Relaxed structures from a DFT study of Cl2 adsorbed on bare CoSi2(111), ending in a Si-Co-Si trilayer

They can include metastable forms and reference structures, such as a clean host or a free molecule. Learned potentials proposed many of the starting structures, and made any amorphous part.

A slab (Cl2Co27Si54), relaxed in r2SCAN+rVV10 with the first 27 atoms held:
83
Lattice="11.2586 0 0 -5.6293 9.7502 0 0 0 25" pbc="T T F"
Si 0 0 5
Si 3.753 0 5
Si 7.506 0 5
Si -1.876 3.25 5
Si 1.876 3.25 5
Si 5.629 3.25 5
Si -3.753 6.5 5
Si 0 6.5 5
Si 3.753 6.5 5
Co 0 2.167 5.766
Co 3.753 2.167 5.766
Co 7.506 2.167 5.766
Co -1.876 5.417 5.766
Co 1.876 5.417 5.766
Co 5.629 5.417 5.766
Co -3.753 8.667 5.766
Co 0 8.667 5.766
Co 3.753 8.667 5.766
Si 1.876 1.083 6.532
Si 5.629 1.083 6.532
Si 9.382 1.083 6.532
Si 0 4.333 6.532
Si 3.753 4.333 6.532
Si 7.506 4.333 6.532
Si -1.876 7.583 6.532
Si 1.876 7.583 6.532
Si 5.629 7.583 6.532
Si 0.009 2.167 8.037
Si 7.528 2.159 8.046
Si -1.847 5.414 8.038
Si 1.882 5.425 8.028
Si 5.611 5.436 8.047
Si 0.005 8.65 8.033
Si -3.759 8.678 8.044
Si 3.757 8.664 8.03
Si 3.737 2.158 8.051
Co 5.634 1.073 8.828
Co 7.515 4.346 8.81
Co -1.875 7.574 8.825
Co 1.883 7.583 8.828
Co 1.859 1.091 8.905
Co 9.41 1.07 8.861
Co 0.033 4.326 8.855
Co 3.733 4.327 8.854
Co 5.626 7.602 8.864
Si 5.636 3.253 9.544
Si -1.866 3.252 9.574
Si -3.752 6.507 9.623
Si 0.008 6.507 9.618
Si 3.752 6.501 9.638
Si -1.872 9.739 9.593
Si 1.894 9.74 9.622
Si 1.876 3.249 9.706
Si 5.633 9.739 9.712
Si 5.688 1.036 11.111
Si 9.395 1.074 11.145
Si 3.751 4.314 11.138
Si 7.519 4.348 11.097
Si 0.026 4.381 11.137
Si -1.868 7.577 11.106
Si 1.876 7.584 11.102
Si 1.867 1.093 11.199
Si 5.63 7.591 11.156
Co 5.655 3.233 11.815
Co -1.87 3.276 11.849
Co 3.766 0.01 11.878
Co -0.006 6.523 11.923
Co 3.765 6.464 11.939
Co 7.505 6.49 11.926
Co 1.908 9.744 11.935
Co 1.854 3.276 12.082
Co 5.623 9.714 12.088
Si 3.861 2.137 12.513
Si -0.072 2.234 12.534
Si 7.513 2.176 12.525
Si 5.645 5.381 12.543
Si -3.667 8.611 12.548
Si -1.88 5.431 12.572
Si 1.857 5.527 12.572
Si 3.678 8.575 12.583
Si 0.007 8.678 12.593
Cl 2.789 2.852 14.246
Cl -0.098 0.952 14.276

A slab (Cl2Co27Si54), relaxed in r2SCAN+rVV10 with the first 27 atoms held:
83
Lattice="11.2586 0 0 -5.6293 9.7502 0 0 0 25" pbc="T T F"
Si 0 0 5
Si 3.753 0 5
Si 7.506 0 5
Si -1.876 3.25 5
Si 1.876 3.25 5
Si 5.629 3.25 5
Si -3.753 6.5 5
Si 0 6.5 5
Si 3.753 6.5 5
Co 0 2.167 5.766
Co 3.753 2.167 5.766
Co 7.506 2.167 5.766
Co -1.876 5.417 5.766
Co 1.876 5.417 5.766
Co 5.629 5.417 5.766
Co -3.753 8.667 5.766
Co 0 8.667 5.766
Co 3.753 8.667 5.766
Si 1.876 1.083 6.532
Si 5.629 1.083 6.532
Si 9.382 1.083 6.532
Si 0 4.333 6.532
Si 3.753 4.333 6.532
Si 7.506 4.333 6.532
Si -1.876 7.583 6.532
Si 1.876 7.583 6.532
Si 5.629 7.583 6.532
Si -0.005 2.135 8.047
Si 7.503 2.149 8.044
Si -1.885 5.437 8.038
Si 1.876 5.434 8.045
Si 5.645 5.424 8.033
Si -3.759 8.663 8.028
Si -0.002 8.667 8.036
Si 3.756 8.666 8.03
Si 3.771 2.151 8.052
Co -0.011 4.328 8.81
Co 3.764 4.335 8.827
Co 7.516 4.331 8.823
Co 5.63 7.582 8.828
Co 1.896 1.062 8.855
Co 5.637 1.056 8.906
Co 9.373 1.063 8.865
Co -1.882 7.608 8.853
Co 1.878 7.607 8.861
Si 1.875 3.247 9.549
Si 9.379 3.24 9.623
Si 5.64 3.252 9.595
Si -0.004 6.501 9.578
Si 3.757 6.512 9.622
Si 7.501 6.496 9.619
Si -5.625 9.741 9.639
Si 7.519 0 9.714
Si -1.871 9.741 9.707
Si 1.903 1.078 11.14
Si -0.009 4.323 11.096
Si 7.514 4.331 11.104
Si 3.771 4.393 11.11
Si -1.922 7.568 11.136
Si 1.886 7.585 11.145
Si 5.638 7.57 11.102
Si 5.634 1.055 11.2
Si 9.384 1.065 11.158
Co 1.885 3.269 11.821
Co 0.033 0.017 11.941
Co -1.862 3.244 11.924
Co 5.621 3.244 11.881
Co -0.018 6.479 11.853
Co 3.75 6.518 11.935
Co 7.495 6.471 11.923
Co 7.545 0.001 12.088
Co -1.88 9.705 12.085
Si 0.025 2.19 12.546
Si 3.731 2.266 12.516
Si 7.517 2.259 12.549
Si 1.87 5.411 12.529
Si -0.017 8.559 12.537
Si -1.882 5.4 12.572
Si 5.621 5.411 12.592
Si -3.832 8.584 12.574
Si 3.874 8.638 12.582
Cl 3.651 0.976 14.247
Cl 1.111 9.181 14.277

A slab (Cl2Co27Si54), relaxed in r2SCAN+rVV10 with the first 27 atoms held:
83
Lattice="11.2586 0 0 -5.6293 9.7502 0 0 0 25" pbc="T T F"
Si 0 0 5
Si 3.753 0 5
Si 7.506 0 5
Si -1.876 3.25 5
Si 1.876 3.25 5
Si 5.629 3.25 5
Si -3.753 6.5 5
Si 0 6.5 5
Si 3.753 6.5 5
Co 0 2.167 5.766
Co 3.753 2.167 5.766
Co 7.506 2.167 5.766
Co -1.876 5.417 5.766
Co 1.876 5.417 5.766
Co 5.629 5.417 5.766
Co -3.753 8.667 5.766
Co 0 8.667 5.766
Co 3.753 8.667 5.766
Si 1.876 1.083 6.532
Si 5.629 1.083 6.532
Si 9.382 1.083 6.532
Si 0 4.333 6.532
Si 3.753 4.333 6.532
Si 7.506 4.333 6.532
Si -1.876 7.583 6.532
Si 1.876 7.583 6.532
Si 5.629 7.583 6.532
Si -0.007 2.177 8.037
Si 3.757 2.19 8.048
Si 7.512 2.16 8.029
Si -1.856 5.403 8.037
Si 1.877 5.418 8.031
Si 5.619 5.408 8.041
Si -3.761 8.669 8.047
Si 0.035 8.655 8.044
Si 3.743 8.668 8.04
Co 5.646 1.08 8.818
Co 9.375 1.088 8.827
Co 0.012 4.331 8.844
Co 7.51 4.321 8.824
Co -1.86 7.579 8.835
Co 1.876 1.093 8.856
Co 3.749 4.356 8.875
Co 1.899 7.568 8.87
Co 5.614 7.571 8.889
Si 3.769 0.001 9.514
Si -3.74 6.486 9.49
Si 11.247 0.01 9.565
Si -1.857 3.245 9.618
Si 5.632 3.247 9.581
Si 0.018 6.49 9.638
Si 1.885 9.743 9.627
Si 1.879 3.262 9.651
Si 3.742 6.497 9.712
Si 5.659 1.092 11.098
Si 9.365 1.105 11.105
Si 0.003 4.329 11.126
Si 7.559 4.272 11.099
Si -1.86 7.58 11.142
Si 1.865 1.108 11.172
Si 3.752 4.351 11.162
Si 1.891 7.57 11.162
Si 5.593 7.577 11.2
Co 7.505 6.471 11.738
Co 3.769 0.014 11.769
Co 11.245 0.007 11.832
Co 7.495 0.007 11.93
Co -1.864 3.24 11.93
Co 5.651 3.245 11.864
Co -0.01 6.514 11.947
Co 1.891 3.26 11.969
Co 3.721 6.512 12.11
Si 3.779 2.164 12.505
Si -1.88 5.404 12.522
Si 5.711 5.363 12.477
Si -3.737 8.663 12.504
Si -0.011 8.687 12.523
Si 3.733 8.766 12.539
Si -0.003 2.172 12.58
Si 7.512 2.17 12.59
Si 1.78 5.391 12.599
Cl 4.689 6.008 14.257
Cl -3.682 8.607 14.585

A slab (Cl2Co27Si54), relaxed in r2SCAN+rVV10 with the first 27 atoms held:
83
Lattice="11.2586 0 0 -5.6293 9.7502 0 0 0 25" pbc="T T F"
Si 0 0 5
Si 3.753 0 5
Si 7.506 0 5
Si -1.876 3.25 5
Si 1.876 3.25 5
Si 5.629 3.25 5
Si -3.753 6.5 5
Si 0 6.5 5
Si 3.753 6.5 5
Co 0 2.167 5.766
Co 3.753 2.167 5.766
Co 7.506 2.167 5.766
Co -1.876 5.417 5.766
Co 1.876 5.417 5.766
Co 5.629 5.417 5.766
Co -3.753 8.667 5.766
Co 0 8.667 5.766
Co 3.753 8.667 5.766
Si 1.876 1.083 6.532
Si 5.629 1.083 6.532
Si 9.382 1.083 6.532
Si 0 4.333 6.532
Si 3.753 4.333 6.532
Si 7.506 4.333 6.532
Si -1.876 7.583 6.532
Si 1.876 7.583 6.532
Si 5.629 7.583 6.532
Si 0.015 2.178 8.046
Si 3.75 2.169 8.04
Si 7.507 2.167 8.043
Si -1.87 5.44 8.036
Si 1.869 5.418 8.032
Si 5.642 5.422 8.031
Si -3.737 8.658 8.044
Si -0.003 8.662 8.038
Si 3.75 8.652 8.042
Co 9.394 1.08 8.829
Co 3.757 4.34 8.82
Co 7.52 4.34 8.827
Co -0.004 4.355 8.849
Co 5.635 7.578 8.836
Co 1.892 1.075 8.855
Co 5.615 1.076 8.854
Co -1.855 7.59 8.892
Co 1.859 7.569 8.864
Si 7.51 -0.001 9.573
Si -1.871 3.252 9.625
Si 1.881 3.256 9.592
Si 5.635 3.262 9.58
Si -3.748 6.502 9.639
Si 3.758 6.509 9.623
Si -5.622 9.744 9.627
Si 0.001 6.492 9.706
Si -1.874 9.745 9.69
Si 1.896 1.08 11.145
Si 5.619 1.143 11.132
Si 9.402 1.082 11.116
Si 0.003 4.342 11.139
Si 7.514 4.331 11.108
Si 3.769 4.387 11.09
Si 1.883 7.57 11.146
Si 5.632 7.574 11.119
Si -1.856 7.591 11.184
Co 0.013 0.009 11.927
Co 7.503 0.021 11.85
Co -1.862 3.236 11.924
Co 1.887 3.252 11.873
Co 5.624 3.288 11.871
Co -3.734 6.498 11.943
Co 3.753 6.526 11.937
Co -1.862 9.743 12.043
Co 0.007 6.451 12.088
Si 7.503 2.187 12.542
Si 3.758 2.279 12.549
Si 0.063 8.704 12.487
Si 0.01 2.163 12.567
Si -1.948 5.341 12.573
Si 1.962 5.355 12.555
Si 5.631 5.435 12.594
Si -3.827 8.625 12.55
Si 3.765 8.694 12.568
Cl 3.786 0.923 14.249
Cl 0.031 7.487 14.264

A slab (Cl2Co27Si54), relaxed in r2SCAN+rVV10 with the first 27 atoms held:
83
Lattice="11.2586 0 0 -5.6293 9.7502 0 0 0 25" pbc="T T F"
Si 0 0 5
Si 3.753 0 5
Si 7.506 0 5
Si -1.876 3.25 5
Si 1.876 3.25 5
Si 5.629 3.25 5
Si -3.753 6.5 5
Si 0 6.5 5
Si 3.753 6.5 5
Co 0 2.167 5.766
Co 3.753 2.167 5.766
Co 7.506 2.167 5.766
Co -1.876 5.417 5.766
Co 1.876 5.417 5.766
Co 5.629 5.417 5.766
Co -3.753 8.667 5.766
Co 0 8.667 5.766
Co 3.753 8.667 5.766
Si 1.876 1.083 6.532
Si 5.629 1.083 6.532
Si 9.382 1.083 6.532
Si 0 4.333 6.532
Si 3.753 4.333 6.532
Si 7.506 4.333 6.532
Si -1.876 7.583 6.532
Si 1.876 7.583 6.532
Si 5.629 7.583 6.532
Si -0.004 2.152 8.036
Si 3.753 2.168 8.047
Si 7.513 2.154 8.038
Si -1.873 5.422 8.04
Si 1.88 5.419 8.045
Si 5.62 5.422 8.044
Si -3.775 8.667 8.04
Si 0.026 8.664 8.04
Si 3.752 8.671 8.034
Co 1.873 1.075 8.835
Co 5.639 1.073 8.839
Co 9.384 1.079 8.843
Co 0 4.327 8.831
Co 7.509 4.332 8.842
Co -1.874 7.599 8.819
Co 3.753 4.347 8.883
Co 1.903 7.576 8.857
Co 5.608 7.579 8.878
Si -3.749 6.502 9.527
Si 3.753 0.007 9.617
Si 11.254 0.001 9.641
Si 1.869 3.242 9.586
Si 5.637 3.241 9.555
Si 9.379 3.237 9.618
Si 0.006 6.502 9.564
Si 1.885 9.744 9.641
Si 3.757 6.5 9.705
Si 1.873 1.077 11.119
Si 5.639 1.055 11.124
Si 9.382 1.082 11.124
Si -0.051 4.296 11.109
Si 7.509 4.324 11.146
Si -1.854 7.615 11.101
Si 1.883 7.574 11.143
Si 3.731 4.349 11.186
Si 5.595 7.582 11.188
Co 5.615 3.236 11.821
Co -3.729 6.525 11.776
Co -0.012 6.493 11.839
Co 0.006 0.003 11.947
Co 3.759 0.001 11.922
Co 1.846 3.249 11.874
Co 9.357 3.239 11.932
Co 1.868 9.724 11.95
Co 3.755 6.512 12.068
Si 7.495 2.136 12.549
Si 3.73 2.159 12.511
Si -1.865 5.419 12.489
Si 1.774 5.377 12.512
Si -3.738 8.687 12.526
Si -0.018 2.164 12.582
Si 5.701 5.404 12.558
Si -0.014 8.652 12.565
Si 3.76 8.76 12.579
Cl 2.842 6.032 14.25
Cl 6.103 5.355 14.609

A slab (Cl2Co27Si54), relaxed in r2SCAN+rVV10 with the first 27 atoms held:
83
Lattice="11.2586 0 0 -5.6293 9.7502 0 0 0 25" pbc="T T F"
Si 0 0 5
Si 3.753 0 5
Si 7.506 0 5
Si -1.876 3.25 5
Si 1.876 3.25 5
Si 5.629 3.25 5
Si -3.753 6.5 5
Si 0 6.5 5
Si 3.753 6.5 5
Co 0 2.167 5.766
Co 3.753 2.167 5.766
Co 7.506 2.167 5.766
Co -1.876 5.417 5.766
Co 1.876 5.417 5.766
Co 5.629 5.417 5.766
Co -3.753 8.667 5.766
Co 0 8.667 5.766
Co 3.753 8.667 5.766
Si 1.876 1.083 6.532
Si 5.629 1.083 6.532
Si 9.382 1.083 6.532
Si 0 4.333 6.532
Si 3.753 4.333 6.532
Si 7.506 4.333 6.532
Si -1.876 7.583 6.532
Si 1.876 7.583 6.532
Si 5.629 7.583 6.532
Si 3.774 2.159 8.046
Si 7.514 2.167 8.037
Si -1.871 5.425 8.028
Si 1.858 5.436 8.047
Si 5.658 5.414 8.039
Si -3.749 8.649 8.033
Si 0.004 8.664 8.03
Si 3.746 8.677 8.044
Si -0.016 2.158 8.051
Co 1.881 1.073 8.828
Co 3.761 4.346 8.81
Co -1.87 7.583 8.828
Co 5.63 7.574 8.825
Co 5.657 1.069 8.861
Co 9.365 1.09 8.905
Co -0.021 4.326 8.854
Co 7.538 4.326 8.854
Co 1.873 7.602 8.864
Si 1.882 3.253 9.546
Si 5.639 3.252 9.574
Si -3.745 6.506 9.619
Si -0.001 6.501 9.638
Si 3.753 6.507 9.624
Si -1.86 9.74 9.622
Si 5.633 9.739 9.594
Si 9.381 3.249 9.707
Si 1.88 9.739 9.713
Si 1.935 1.036 11.11
Si 5.642 1.073 11.145
Si -0.003 4.313 11.139
Si 3.765 4.347 11.097
Si 7.531 4.38 11.137
Si -1.877 7.583 11.102
Si 5.638 7.577 11.106
Si 9.373 1.092 11.198
Si 1.876 7.59 11.156
Co 1.902 3.233 11.817
Co 5.634 3.276 11.849
Co 0.012 0.01 11.88
Co -3.76 6.522 11.923
Co 0.011 6.463 11.939
Co 3.751 6.49 11.926
Co -1.846 9.744 11.935
Co 9.358 3.275 12.084
Co 1.87 9.714 12.087
Si 0.108 2.137 12.514
Si 3.759 2.175 12.526
Si 7.432 2.233 12.532
Si 1.892 5.381 12.544
Si 3.838 8.611 12.549
Si 5.625 5.43 12.572
Si -1.897 5.526 12.574
Si -0.076 8.575 12.582
Si -3.746 8.677 12.593
Cl -0.968 2.854 14.246
Cl 7.413 0.951 14.275

A slab (Cl2Co27Si54), relaxed in r2SCAN+rVV10 with the first 27 atoms held:
83
Lattice="11.2586 0 0 -5.6293 9.7502 0 0 0 25" pbc="T T F"
Si 0 0 5
Si 3.753 0 5
Si 7.506 0 5
Si -1.876 3.25 5
Si 1.876 3.25 5
Si 5.629 3.25 5
Si -3.753 6.5 5
Si 0 6.5 5
Si 3.753 6.5 5
Co 0 2.167 5.766
Co 3.753 2.167 5.766
Co 7.506 2.167 5.766
Co -1.876 5.417 5.766
Co 1.876 5.417 5.766
Co 5.629 5.417 5.766
Co -3.753 8.667 5.766
Co 0 8.667 5.766
Co 3.753 8.667 5.766
Si 1.876 1.083 6.532
Si 5.629 1.083 6.532
Si 9.382 1.083 6.532
Si 0 4.333 6.532
Si 3.753 4.333 6.532
Si 7.506 4.333 6.532
Si -1.876 7.583 6.532
Si 1.876 7.583 6.532
Si 5.629 7.583 6.532
Si 3.757 2.149 8.034
Si -0.007 2.177 8.044
Si 7.51 2.164 8.03
Si -1.868 5.418 8.037
Si 5.651 5.409 8.046
Si -3.725 8.664 8.038
Si 0.005 8.675 8.028
Si 3.734 8.686 8.047
Si 1.861 5.409 8.051
Co 1.877 1.074 8.825
Co 5.636 1.083 8.828
Co 3.757 4.323 8.828
Co 5.638 7.596 8.81
Co 9.379 1.102 8.864
Co -0.017 4.341 8.904
Co 7.534 4.32 8.861
Co -1.844 7.576 8.854
Co 1.856 7.577 8.854
Si 3.759 6.503 9.546
Si 0.001 0.007 9.624
Si 3.761 0.007 9.619
Si 7.505 0.001 9.638
Si 1.881 3.239 9.594
Si 5.646 3.24 9.622
Si -3.743 6.502 9.574
Si 9.386 3.239 9.712
Si -0.001 6.5 9.706
Si 1.885 1.076 11.106
Si 5.629 1.084 11.102
Si 3.812 4.286 11.111
Si 7.519 4.324 11.145
Si -1.851 7.631 11.137
Si 1.874 7.564 11.138
Si 5.642 7.597 11.097
Si 9.382 1.091 11.156
Si -0.009 4.343 11.198
Co -3.748 6.526 11.849
Co 3.778 6.483 11.817
Co 3.746 0.022 11.923
Co 5.66 3.244 11.936
Co 1.89 3.259 11.879
Co 1.888 9.714 11.939
Co 5.628 9.739 11.926
Co 9.377 3.215 12.086
Co -0.024 6.526 12.082
Si 0.085 2.11 12.547
Si 1.983 5.387 12.513
Si 5.636 5.426 12.526
Si -1.949 5.484 12.533
Si 3.768 8.631 12.544
Si 7.431 2.076 12.583
Si 3.76 2.177 12.593
Si -3.757 8.68 12.572
Si -0.02 8.777 12.572
Cl 0.905 6.098 14.245
Cl -1.969 4.203 14.276

A slab (Cl2Co27Si54), relaxed in r2SCAN+rVV10 with the first 27 atoms held:
83
Lattice="11.2586 0 0 -5.6293 9.7502 0 0 0 25" pbc="T T F"
Si 0 0 5
Si 3.753 0 5
Si 7.506 0 5
Si -1.876 3.25 5
Si 1.876 3.25 5
Si 5.629 3.25 5
Si -3.753 6.5 5
Si 0 6.5 5
Si 3.753 6.5 5
Co 0 2.167 5.766
Co 3.753 2.167 5.766
Co 7.506 2.167 5.766
Co -1.876 5.417 5.766
Co 1.876 5.417 5.766
Co 5.629 5.417 5.766
Co -3.753 8.667 5.766
Co 0 8.667 5.766
Co 3.753 8.667 5.766
Si 1.876 1.083 6.532
Si 5.629 1.083 6.532
Si 9.382 1.083 6.532
Si 0 4.333 6.532
Si 3.753 4.333 6.532
Si 7.506 4.333 6.532
Si -1.876 7.583 6.532
Si 1.876 7.583 6.532
Si 5.629 7.583 6.532
Si 0.012 2.198 8.043
Si 3.752 2.173 8.028
Si 7.506 2.187 8.035
Si -1.871 5.41 8.031
Si 1.877 5.403 8.041
Si 5.637 5.4 8.038
Si 3.755 8.65 8.047
Si -3.727 8.652 8.049
Si -0.009 8.656 8.041
Co 1.888 1.091 8.816
Co 5.623 1.087 8.821
Co 9.389 1.092 8.832
Co 3.758 4.319 8.829
Co 7.515 4.337 8.844
Co 0.004 4.353 8.87
Co -1.853 7.559 8.877
Co 1.863 7.57 8.892
Co 5.643 7.571 8.861
Si 0.013 0.008 9.509
Si 7.502 0.015 9.485
Si -1.87 3.26 9.637
Si 1.881 3.251 9.628
Si 5.639 3.26 9.618
Si 3.761 6.477 9.572
Si -1.873 9.744 9.579
Si -3.735 6.486 9.654
Si -0.002 6.481 9.714
Si 1.907 1.088 11.096
Si 5.612 1.143 11.096
Si 9.397 1.08 11.137
Si 3.771 4.289 11.108
Si 7.514 4.321 11.126
Si 0.005 4.335 11.161
Si 1.865 7.532 11.203
Si 5.654 7.536 11.178
Si -1.853 7.556 11.165
Co 1.86 9.745 11.731
Co 3.76 6.465 11.841
Co -5.602 9.738 11.762
Co 3.767 0.006 11.861
Co 1.884 3.22 11.933
Co 5.636 3.249 11.93
Co 9.397 3.216 11.946
Co -3.727 6.489 11.973
Co 0.002 6.451 12.113
Si 0.018 2.13 12.521
Si 7.5 2.154 12.519
Si 1.957 5.334 12.548
Si -3.736 8.678 12.502
Si 3.764 8.668 12.503
Si 0.001 8.751 12.473
Si 3.765 2.158 12.591
Si -1.939 5.329 12.602
Si 5.64 5.397 12.586
Cl 0.052 7.552 14.257
Cl 3.744 8.759 14.584

A slab (Cl2Co27Si54), relaxed in r2SCAN+rVV10 with the first 27 atoms held:
83
Lattice="11.2586 0 0 -5.6293 9.7502 0 0 0 25" pbc="T T F"
Si 0 0 5
Si 3.753 0 5
Si 7.506 0 5
Si -1.876 3.25 5
Si 1.876 3.25 5
Si 5.629 3.25 5
Si -3.753 6.5 5
Si 0 6.5 5
Si 3.753 6.5 5
Co 0 2.167 5.766
Co 3.753 2.167 5.766
Co 7.506 2.167 5.766
Co -1.876 5.417 5.766
Co 1.876 5.417 5.766
Co 5.629 5.417 5.766
Co -3.753 8.667 5.766
Co 0 8.667 5.766
Co 3.753 8.667 5.766
Si 1.876 1.083 6.532
Si 5.629 1.083 6.532
Si 9.382 1.083 6.532
Si 0 4.333 6.532
Si 3.753 4.333 6.532
Si 7.506 4.333 6.532
Si -1.876 7.583 6.532
Si 1.876 7.583 6.532
Si 5.629 7.583 6.532
Si 0.002 2.179 8.041
Si 3.761 2.162 8.029
Si 7.499 2.173 8.04
Si -1.878 5.414 8.031
Si 1.858 5.399 8.048
Si 5.656 5.391 8.044
Si -3.731 8.655 8.036
Si -0.013 8.666 8.037
Si 3.746 8.671 8.047
Co 1.889 1.084 8.824
Co 5.621 1.085 8.826
Co 3.763 4.319 8.818
Co -1.87 7.572 8.844
Co 5.641 7.57 8.837
Co 9.384 1.101 8.887
Co -0.022 4.324 8.875
Co 7.53 4.32 8.87
Co 1.868 7.578 8.857
Si 3.759 6.484 9.515
Si -5.611 9.745 9.49
Si 7.49 0.003 9.563
Si 1.88 3.247 9.583
Si 5.639 3.244 9.627
Si -3.736 6.488 9.638
Si -1.863 9.734 9.618
Si -1.879 3.259 9.713
Si -0.01 6.49 9.651
Si 1.956 1.065 11.099
Si 5.602 1.085 11.104
Si 3.76 4.3 11.099
Si -1.871 7.579 11.126
Si 5.64 7.567 11.144
Si 9.371 1.114 11.197
Si -0.014 4.322 11.163
Si 7.524 4.324 11.162
Si 1.85 7.577 11.172
Co 0.026 0.011 11.738
Co 7.494 0.004 11.83
Co 3.749 6.475 11.77
Co 1.892 3.23 11.867
Co 5.617 3.252 11.93
Co 7.489 6.498 11.947
Co -1.861 9.741 11.93
Co -0.002 6.479 11.969
Co 9.357 3.268 12.109
Si 0.087 2.118 12.477
Si 7.41 2.13 12.537
Si 1.892 5.393 12.507
Si 5.606 5.413 12.524
Si -3.743 8.673 12.521
Si 3.765 8.651 12.502
Si 3.753 2.156 12.592
Si -1.902 5.508 12.6
Si -0.006 8.663 12.579
Cl -0.985 2.678 14.257
Cl 3.843 8.624 14.583

A slab (Cl2Co27Si54), relaxed in r2SCAN+rVV10 with the first 27 atoms held:
83
Lattice="11.2586 0 0 -5.6293 9.7502 0 0 0 25" pbc="T T F"
Si 0 0 5
Si 3.753 0 5
Si 7.506 0 5
Si -1.876 3.25 5
Si 1.876 3.25 5
Si 5.629 3.25 5
Si -3.753 6.5 5
Si 0 6.5 5
Si 3.753 6.5 5
Co 0 2.167 5.766
Co 3.753 2.167 5.766
Co 7.506 2.167 5.766
Co -1.876 5.417 5.766
Co 1.876 5.417 5.766
Co 5.629 5.417 5.766
Co -3.753 8.667 5.766
Co 0 8.667 5.766
Co 3.753 8.667 5.766
Si 1.876 1.083 6.532
Si 5.629 1.083 6.532
Si 9.382 1.083 6.532
Si 0 4.333 6.532
Si 3.753 4.333 6.532
Si 7.506 4.333 6.532
Si -1.876 7.583 6.532
Si 1.876 7.583 6.532
Si 5.629 7.583 6.532
Si -0.002 2.158 8.035
Si 3.75 2.162 8.044
Si 7.521 2.164 8.036
Si -1.864 5.39 8.041
Si 1.878 5.399 8.045
Si 5.63 5.408 8.047
Si -3.762 8.686 8.039
Si -0.006 8.662 8.039
Si 3.762 8.674 8.037
Co 5.636 1.078 8.831
Co 9.388 1.078 8.843
Co 7.519 4.326 8.836
Co -1.89 7.57 8.818
Co 1.88 7.579 8.84
Co 5.636 7.588 8.838
Co 1.872 1.102 8.856
Co 0.018 4.31 8.881
Co 3.744 4.318 8.883
Si -0.002 6.497 9.524
Si 0.005 0.001 9.641
Si 5.644 3.24 9.587
Si 9.386 3.236 9.643
Si 3.759 6.504 9.554
Si 7.502 6.487 9.617
Si -1.879 9.745 9.564
Si 1.893 9.745 9.617
Si 1.878 3.244 9.706
Si 5.692 1.043 11.108
Si 1.886 1.078 11.142
Si 9.388 1.067 11.124
Si 7.517 4.316 11.12
Si -1.91 7.572 11.1
Si 1.889 7.575 11.143
Si 5.655 7.589 11.123
Si 0.024 4.287 11.19
Si 3.757 4.288 11.186
Co -0.03 6.495 11.772
Co 3.776 6.48 11.819
Co -1.861 9.729 11.839
Co 5.65 3.21 11.875
Co 9.381 3.239 11.95
Co 7.505 6.492 11.922
Co -5.6 9.741 11.949
Co 1.903 9.719 11.931
Co 1.869 3.231 12.068
Si 3.841 2.085 12.514
Si -1.901 5.409 12.523
Si 5.649 5.39 12.51
Si -0.006 8.666 12.486
Si -0.082 2.113 12.58
Si 7.518 2.14 12.584
Si 1.856 5.475 12.551
Si -3.731 8.652 12.564
Si 3.786 8.66 12.551
Cl 2.738 2.682 14.251
Cl 1.665 5.851 14.598

A slab (Cl2Co27Si54), relaxed in rev-vdW-DF2 with the first 27 atoms held:
83
Lattice="11.3464 0 0 -5.6732 9.8263 0 0 0 25.195" pbc="T T F"
Si 0 0 5.039
Si 3.782 0 5.039
Si 7.564 0 5.039
Si -1.891 3.275 5.039
Si 1.891 3.275 5.039
Si 5.673 3.275 5.039
Si -3.782 6.551 5.039
Si 0 6.551 5.039
Si 3.782 6.551 5.039
Co 0 2.184 5.811
Co 3.782 2.184 5.811
Co 7.565 2.184 5.811
Co -1.891 5.459 5.811
Co 1.891 5.459 5.811
Co 5.673 5.459 5.811
Co -3.782 8.735 5.811
Co 0 8.735 5.811
Co 3.782 8.735 5.811
Si 1.891 1.091 6.583
Si 5.673 1.091 6.583
Si 9.455 1.091 6.583
Si 0 4.367 6.583
Si 3.782 4.367 6.583
Si 7.564 4.367 6.583
Si -1.891 7.642 6.583
Si 1.891 7.642 6.583
Si 5.673 7.642 6.583
Si 0.016 2.193 8.107
Si 3.778 2.187 8.101
Si 7.565 2.182 8.105
Si -1.885 5.48 8.098
Si 1.881 5.46 8.093
Si 5.686 5.463 8.093
Si -3.766 8.726 8.106
Si -0.004 8.732 8.101
Si 3.777 8.72 8.104
Co 1.907 1.082 8.93
Co 5.656 1.086 8.924
Co 9.469 1.088 8.899
Co -0.005 4.386 8.923
Co 3.784 4.375 8.889
Co 7.579 4.372 8.899
Co 1.872 7.628 8.935
Co 5.679 7.637 8.908
Co -1.871 7.648 8.968
Si 7.568 0 9.669
Si -1.886 3.274 9.715
Si 1.895 3.28 9.686
Si 5.678 3.288 9.673
Si -3.778 6.549 9.727
Si 3.787 6.559 9.707
Si -5.666 9.82 9.717
Si 0.001 6.54 9.794
Si -1.888 9.82 9.78
Si 1.915 1.084 11.242
Si 9.47 1.084 11.206
Si 5.661 1.154 11.221
Si 0.004 4.366 11.232
Si 3.797 4.423 11.174
Si 7.567 4.357 11.201
Si 1.895 7.627 11.24
Si 5.675 7.631 11.212
Si -1.868 7.644 11.28
Co 0.01 0.008 12.034
Co 7.558 0.02 11.963
Co 1.904 3.271 11.985
Co 5.663 3.313 11.985
Co 9.466 3.252 12.033
Co -3.764 6.544 12.049
Co 3.783 6.579 12.038
Co -1.872 9.809 12.143
Co 0.006 6.489 12.182
Si 0.067 8.768 12.616
Si 0.009 2.178 12.706
Si 7.554 2.198 12.69
Si 3.788 2.301 12.693
Si -1.966 5.374 12.704
Si 1.982 5.393 12.689
Si 5.67 5.474 12.73
Si -3.86 8.688 12.682
Si 3.787 8.763 12.71
Cl 3.813 0.88 14.38
Cl 0.02 7.501 14.392
